Relaxed structures from a DFT study of the reaction H(g) + CH3* → CH2* + H2(g) (abstraction by a radical) at a surface C atom on otherwise H-covered diamond(111)

They can include metastable forms and reference structures, such as a clean host or a free molecule. Learned potentials proposed many of the starting structures, and made any amorphous part.

A slab (C97H34), relaxed in r2SCAN+rVV10 with the first 48 atoms held:
131
Lattice="10.0618 0 0 -5.0309 8.7138 0 0 0 22.5" pbc="T T F"
H 1.258 0.726 6
H 3.773 0.726 6
H 6.289 0.726 6
H 8.804 0.726 6
H 0 2.905 6
H 2.515 2.905 6
H 5.031 2.905 6
H 7.546 2.905 6
H -1.258 5.083 6
H 1.258 5.083 6
H 3.773 5.083 6
H 6.289 5.083 6
H -2.515 7.261 6
H 0 7.261 6
H 2.515 7.261 6
H 5.031 7.261 6
C 1.258 0.726 7.08
C 3.773 0.726 7.08
C 6.289 0.726 7.08
C 8.804 0.726 7.08
C 0 2.905 7.08
C 2.515 2.905 7.08
C 5.031 2.905 7.08
C 7.546 2.905 7.08
C -1.258 5.083 7.08
C 1.258 5.083 7.08
C 3.773 5.083 7.08
C 6.289 5.083 7.08
C -2.515 7.261 7.08
C 0 7.261 7.08
C 2.515 7.261 7.08
C 5.031 7.261 7.08
C 0 0 7.593
C 2.515 0 7.593
C 5.031 0 7.593
C 7.546 0 7.593
C -1.258 2.179 7.593
C 1.258 2.179 7.593
C 3.773 2.179 7.593
C 6.289 2.179 7.593
C -2.515 4.357 7.593
C 0 4.357 7.593
C 2.515 4.357 7.593
C 5.031 4.357 7.593
C -3.773 6.535 7.593
C -1.258 6.535 7.593
C 1.258 6.535 7.593
C 3.773 6.535 7.593
C 0 0 9.132
C 2.515 0.002 9.136
C 5.031 0 9.132
C 7.546 0 9.133
C -1.258 2.178 9.133
C 1.259 2.179 9.139
C 3.772 2.179 9.139
C 6.288 2.178 9.132
C -2.516 4.357 9.13
C 0.001 4.356 9.136
C 2.515 4.356 9.139
C 5.029 4.356 9.136
C -3.773 6.535 9.13
C -1.258 6.535 9.13
C 1.258 6.535 9.133
C 3.773 6.535 9.132
C 0 1.452 9.647
C 5.031 1.452 9.646
C 7.546 1.452 9.645
C -1.258 3.631 9.642
C 6.289 3.631 9.643
C -2.516 5.809 9.642
C -0.001 5.81 9.643
C 2.515 5.809 9.647
C 5.032 5.81 9.642
C -3.773 7.987 9.642
C -1.258 7.987 9.642
C 1.258 7.988 9.645
C 3.773 7.988 9.645
C 2.515 1.456 9.657
C 1.261 3.629 9.657
C 3.77 3.629 9.657
C -0.002 1.451 11.193
C 2.516 1.45 11.214
C 5.033 1.451 11.193
C 7.546 1.453 11.191
C -1.261 3.632 11.185
C 1.256 3.632 11.214
C 3.774 3.632 11.215
C 6.291 3.632 11.185
C -2.515 5.809 11.189
C -0.002 5.811 11.185
C 2.515 5.812 11.193
C 5.033 5.811 11.185
C -3.773 7.985 11.185
C -1.257 7.984 11.185
C 1.258 7.988 11.192
C 3.773 7.988 11.192
C 1.253 0.716 11.681
C 3.778 0.715 11.68
C 6.29 0.726 11.679
C 8.803 0.726 11.679
C -0.011 2.906 11.68
C 5.041 2.906 11.681
C 7.546 2.906 11.674
C -1.258 5.083 11.674
C 1.251 5.092 11.68
C 3.78 5.093 11.68
C 6.289 5.084 11.674
C -2.515 7.26 11.674
C -0.001 7.26 11.674
C 2.515 7.263 11.679
C 5.033 7.26 11.675
C 2.516 2.905 11.754
H 1.236 0.678 12.78
H 3.796 0.676 12.778
H 6.29 0.726 12.783
H 8.804 0.726 12.783
H -0.055 2.909 12.778
H 5.083 2.909 12.78
H 7.546 2.911 12.779
H -1.257 5.081 12.778
H 1.228 5.127 12.779
H 3.804 5.129 12.779
H 6.287 5.083 12.779
H -2.515 7.263 12.778
H -0.005 7.259 12.779
H 2.515 7.264 12.783
H 5.036 7.258 12.779
C 2.515 2.905 13.298
H 1.627 2.43 13.707
H 3.371 2.373 13.708
H 2.548 3.911 13.707

A slab (C97H33, net moment 1 μB), relaxed in r2SCAN+rVV10 with the first 48 atoms held:
130
Lattice="10.0618 0 0 -5.0309 8.7138 0 0 0 22.5" pbc="T T F"
H 1.258 0.726 6
H 3.773 0.726 6
H 6.289 0.726 6
H 8.804 0.726 6
H 0 2.905 6
H 2.515 2.905 6
H 5.031 2.905 6
H 7.546 2.905 6
H -1.258 5.083 6
H 1.258 5.083 6
H 3.773 5.083 6
H 6.289 5.083 6
H -2.515 7.261 6
H 0 7.261 6
H 2.515 7.261 6
H 5.031 7.261 6
C 1.258 0.726 7.08
C 3.773 0.726 7.08
C 6.289 0.726 7.08
C 8.804 0.726 7.08
C 0 2.905 7.08
C 2.515 2.905 7.08
C 5.031 2.905 7.08
C 7.546 2.905 7.08
C -1.258 5.083 7.08
C 1.258 5.083 7.08
C 3.773 5.083 7.08
C 6.289 5.083 7.08
C -2.515 7.261 7.08
C 0 7.261 7.08
C 2.515 7.261 7.08
C 5.031 7.261 7.08
C 0 0 7.593
C 2.515 0 7.593
C 5.031 0 7.593
C 7.546 0 7.593
C -1.258 2.179 7.593
C 1.258 2.179 7.593
C 3.773 2.179 7.593
C 6.289 2.179 7.593
C -2.515 4.357 7.593
C 0 4.357 7.593
C 2.515 4.357 7.593
C 5.031 4.357 7.593
C -3.773 6.535 7.593
C -1.258 6.535 7.593
C 1.258 6.535 7.593
C 3.773 6.535 7.593
C 0 0 9.133
C 2.515 0.001 9.135
C 5.031 0 9.132
C 7.546 0 9.133
C -1.258 2.178 9.133
C 1.259 2.179 9.137
C 3.773 2.179 9.137
C 6.289 2.178 9.133
C -2.516 4.357 9.132
C 0.001 4.356 9.135
C 2.515 4.356 9.137
C 5.03 4.356 9.135
C -3.773 6.535 9.132
C -1.259 6.535 9.13
C 1.258 6.535 9.132
C 3.773 6.535 9.133
C 0 1.452 9.647
C 5.031 1.452 9.645
C 7.547 1.452 9.645
C -1.258 3.631 9.645
C 6.289 3.631 9.644
C -2.516 5.809 9.644
C -0.001 5.81 9.642
C 2.516 5.81 9.646
C 5.031 5.809 9.644
C -3.774 7.987 9.645
C -1.258 7.986 9.642
C 1.258 7.988 9.645
C 3.773 7.988 9.645
C 2.516 1.456 9.654
C 1.261 3.63 9.654
C 3.77 3.629 9.654
C 2.516 1.447 11.207
C -0.001 1.452 11.193
C 5.033 1.451 11.191
C 7.546 1.452 11.192
C -1.26 3.631 11.19
C 1.254 3.634 11.207
C 3.777 3.633 11.204
C 6.29 3.631 11.19
C -2.516 5.809 11.191
C -0.003 5.811 11.185
C 2.515 5.811 11.191
C 5.031 5.81 11.19
C -3.774 7.985 11.19
C -1.257 7.984 11.185
C 1.258 7.988 11.191
C 3.773 7.988 11.192
C 1.254 0.719 11.681
C 3.779 0.716 11.677
C 6.289 0.726 11.679
C 8.804 0.726 11.68
C -0.008 2.905 11.681
C 2.509 2.901 11.749
C 5.036 2.904 11.681
C 7.546 2.905 11.678
C -1.258 5.083 11.676
C 1.252 5.093 11.677
C 3.776 5.088 11.681
C 6.288 5.083 11.678
C -2.515 7.26 11.676
C -0.001 7.261 11.674
C 2.515 7.262 11.679
C 5.031 7.26 11.678
H 1.244 0.71 12.783
H 3.8 0.68 12.776
H 6.288 0.726 12.783
H 8.805 0.727 12.784
H -0.021 2.901 12.783
H 5.049 2.906 12.783
H 7.545 2.907 12.782
H -1.255 5.084 12.78
H 1.233 5.13 12.776
H 3.783 5.099 12.783
H 6.288 5.082 12.782
H -2.513 7.263 12.781
H -0.005 7.259 12.779
H 2.514 7.262 12.783
H 5.032 7.26 12.783
C 2.499 2.896 13.245
H 2.973 2.111 13.815
H 2.027 3.682 13.814
